Relaxed surfaces of CaSnB2O6 (R-3)

Miller indices refer to the conventional cell with roughly a = 4.9 Å, c = 16.1 Å. A slab's termination, or an adsorbate's site, needn't be the most stable one. Unless it was free, the lattice is the bulk crystal's, which may come from another functional.

A (01-12) slab (6 B, 3 Ca, 18 O and 3 Sn atoms), relaxed in r2SCAN:
30
Lattice="4.8677 0 0 0 6.0594 0 0 0 28.3148" pbc="T T F"
O 1.157 3.199 8.904
B 4.705 3.151 9.227
O 3.861 4.256 9.38
O 4.064 1.97 9.596
Sn 2.472 3.039 10.405
Ca 4.827 6.049 10.445
O 1.836 1.222 11.207
O 0.972 4.095 11.428
O 3.584 3.556 12.109
B 0.079 3.479 12.281
O 3.796 0.63 12.433
B 2.423 0.704 12.353
O 1.65 0.165 13.349
O 0.593 2.871 13.404
Sn 0 1.074 14.157
Ca 2.434 4.104 14.157
O 4.275 5.338 14.911
O 3.218 1.984 14.966
O 1.072 1.519 15.882
B 2.444 1.444 15.962
B 4.788 4.73 16.034
O 1.284 4.652 16.206
O 3.895 4.113 16.887
O 3.031 0.927 17.107
Ca 0.04 2.16 17.869
Sn 2.396 5.169 17.91
O 0.803 0.179 18.719
O 1.007 3.952 18.935
B 0.162 5.057 19.088
O 3.711 5.01 19.411

A (10-14) slab (8 B, 4 Ca, 24 O and 4 Sn atoms), relaxed in r2SCAN:
40
Lattice="4.8677 0 0 0 7.7724 0 0 0 25.6671" pbc="T T F"
O 0.947 1.899 7.748
O 4.413 5.655 7.735
B 0.058 6.729 8.297
O 1.469 6.919 8.33
O 3.588 2.574 8.39
Ca 2.471 4.754 8.417
B 0.102 2.627 8.543
Sn 2.445 0.894 8.633
O 4.171 7.678 9.044
O 0.659 3.49 9.47
O 1.885 1.077 10.561
O 3.24 4.933 10.669
B 2.451 2.061 11.354
O 3.82 2.126 11.409
Sn 0.017 3.888 11.365
O 1.073 5.652 11.352
Ca 4.819 7.728 11.35
B 2.442 5.7 11.489
O 1.663 2.876 12.117
O 3.014 6.604 12.353
O 4.287 4.217 13.314
O 0.771 0.172 13.55
B 4.859 5.121 14.178
O 3.481 0.923 14.258
B 4.851 0.987 14.313
Ca 2.482 3.093 14.317
O 1.361 5.169 14.315
Sn 2.417 6.933 14.302
O 4.062 5.888 14.998
O 0.549 1.972 15.106
O 1.775 7.331 16.198
O 3.131 3.143 16.623
Sn 4.857 2.155 17.034
B 2.332 0.422 17.124
Ca 4.831 6.067 17.25
O 3.713 0.475 17.277
O 0.964 3.902 17.337
B 2.376 4.092 17.371
O 1.487 1.149 17.919
O 2.888 5.166 17.933

A (10-17) slab (24 B, 12 Ca, 72 O and 12 Sn atoms), relaxed in r2SCAN:
120
Lattice="9.7354 0 0 -2.4338 11.2058 0 0 0 27.1369" pbc="T T F"
O 1.012 8.208 7.621
O 5.859 8.257 7.591
O -1.286 8.729 7.733
Ca -2.174 10.75 7.862
B 0.058 9.054 8.033
O 3.633 8.996 8.089
B 4.974 9.144 8.156
O 4.294 4.397 8.442
O -0.436 4.364 8.533
O 0.191 10.316 8.581
Sn 7.286 7.365 8.682
Sn 2.498 7.492 8.715
O 5.535 10.301 8.734
B 4.869 5.509 8.83
O 6.295 5.64 8.793
B 0.065 5.535 8.884
O 1.466 5.753 8.903
O -0.729 6.591 9.419
O 4.192 6.604 9.42
O 0.849 0.871 9.539
Ca 2.458 3.723 9.513
Ca 7.366 3.705 9.542
O 5.713 0.802 9.581
O 3.529 1.664 10.033
O 8.401 1.66 10.049
B 4.912 1.744 10.135
B 0.025 1.785 10.175
O 6.75 8.203 10.443
O 1.87 8.24 10.473
Sn 0.062 11.173 10.462
Sn 4.851 11.175 10.493
O 0.615 2.836 10.811
O 5.475 2.848 10.757
B 2.468 9.388 10.948
B 7.316 9.373 10.933
O -1.052 9.471 10.921
O 3.833 9.454 11.009
O 1.677 10.391 11.439
O 6.527 10.364 11.439
O 3.204 4.458 11.63
O 8.087 4.469 11.647
Ca -0.038 7.391 11.578
Ca 4.843 7.387 11.59
O 1.051 5.356 12.116
O 5.926 5.355 12.101
B 2.422 5.431 12.203
B 7.294 5.438 12.22
O 1.87 0.721 12.299
O 6.741 0.722 12.35
Sn 4.866 3.63 12.533
Sn 0.001 3.642 12.575
O 3.008 6.541 12.766
O 7.874 6.545 12.795
B 2.427 1.826 12.901
B 7.296 1.839 12.921
O 3.796 1.933 13.022
O 8.665 1.946 13.031
O 1.626 2.773 13.507
O 6.494 2.802 13.495
O 0.808 8.223 13.63
O 5.676 8.194 13.642
Ca 2.438 11.1 13.58
Ca 7.297 11.102 13.557
O -1.362 9.063 14.114
O 3.504 9.05 14.105
B 0.006 9.17 14.236
B 4.873 9.157 14.216
O 4.295 4.451 14.341
O -0.575 4.455 14.371
Sn 2.433 7.354 14.562
Sn 7.303 7.366 14.604
O 0.564 10.275 14.838
O 5.428 10.274 14.787
B 0.012 5.565 14.934
B 4.875 5.558 14.917
O 1.383 5.64 15.021
O 6.243 5.641 15.036
Ca 7.327 3.61 15.547
O -0.77 6.539 15.507
O 4.082 6.528 15.49
Ca 2.472 3.605 15.559
O 0.756 0.605 15.698
O 5.642 0.632 15.698
O 8.337 1.542 16.128
O 3.486 1.525 16.216
B -0.034 1.608 16.188
B 4.853 1.623 16.204
O 1.819 8.16 16.326
O 6.694 8.148 16.379
Sn 4.885 11.027 16.644
O 0.564 2.757 16.664
O 5.419 2.794 16.694
Sn -0.062 11.029 16.675
B 2.409 9.211 16.962
B 7.258 9.252 17.002
O -1.095 9.333 17.104
O 3.768 9.336 17.088
Ca -0.024 7.273 17.624
Ca 4.803 7.291 17.595
O 1.585 10.125 17.598
O 6.456 10.195 17.556
O 3.163 4.405 17.718
O 7.978 4.392 17.717
O 0.968 5.243 18.234
O 5.874 5.357 18.344
B 2.369 5.461 18.253
B 7.3 5.487 18.307
O 6.635 0.695 18.403
Sn -0.064 3.504 18.422
Sn 4.883 3.631 18.455
O 2.243 0.681 18.556
O 2.87 6.632 18.604
O 7.875 6.599 18.695
B 7.195 1.852 18.981
O 8.536 2 19.048
B 2.376 1.942 19.104
Ca 4.608 0.246 19.275
O 3.72 2.267 19.404
O 6.31 2.739 19.546
O 1.422 2.788 19.516
